AlNiTe2Br2 (P-1)

This crystal was built from RhTeBr (C2/m; itself a constructed crystal) by replacing Rh by Ni, then replacing 50% of the Ni by Al in an ordered pattern.

The geometry is from rev-vdW-DF2 (VASP, 450 eV cutoff) under symmetry constraints.

Computing times, on virtual CPUs of a shared Intel Xeon server
Method | k-points | One run
rev-vdW-DF2 (VASP) | 6×6×5 | not given
r2SCAN-L (VASP) | 6×6×5 | not given
r2SCAN+D3(BJ) (VASP) | 6×6×5 | not given
HSE06+D3(BJ) (VASP) | 3×3×3 | not given
PBEsol+DMFT (w2dynamics) | 6×6×6 | 25 min on 8 CPUs
One run is the wall time to compute the 12-atom cell from scratch, at fixed geometry with those k-points, plus any analysis of its bands, orbitals and charges, which differs between methods. DMFT's k-points and times are for primitive cells, which can have fewer atoms, and one run covers its bands and all the iterations of its loop.

The cell's proportions changed by 61% as it relaxed. The properties listed below are for a state with no moment on Ni. The formation energy's elemental references include the Br2 molecule. The density of states is a broadened average over interpolated bands, and can be 20% or more from the value at the Fermi level itself. A review of the runs doubts the band gap and density of states from r2SCAN+D3(BJ) (VASP) and HSE06+D3(BJ) (VASP), as a missing or small moment may come from starting with too little spin, or none.

The crystal is triclinic (P-1). Its primitive cell in POSCAR format:
AlNiTe2Br2
1.0
6.0365 0.8659 0.4808
4.8414 -2.95 7.1793
1.1971 -7.5182 0.6101
Br Al Ni Te
4 2 2 4
Direct
0.7427 0.5059 0.8513
0.7377 0.5398 0.3576
0.2573 0.4941 0.6487
0.2623 0.4602 0.1424
0.2577 0.2514 0.9986
0.7423 0.7486 0.5014
0.2319 0.2434 0.481
0.7681 0.7566 0.019
0.8183 0.9662 0.1397
0.7313 0.9795 0.6522
0.1817 0.0338 0.3603
0.2687 0.0205 0.8478

Method | Formation energy (eV/atom) | Volume per atom (Å³) | Density of states within 0.4 eV of E_F (states/eV per atom)
rev-vdW-DF2 | −0.597 | 25.34 | 0.33

It has no band gap in rev-vdW-DF2, and the states at the Fermi level are mainly Ni d and Te p. Dynamical mean-field theory (PBEsol+DMFT in w2dynamics; U = 8.9 eV and J = 0.93 eV on Ni d; a static U of 3 eV on Br p and 2 eV on Te p) describes the paramagnet at 600 K. Such results depend on U and J, and some true Mott insulators stay metals. The paramagnet is a Fermi liquid. It has a mass enhancement of 1.5 and no large unscreened d moment.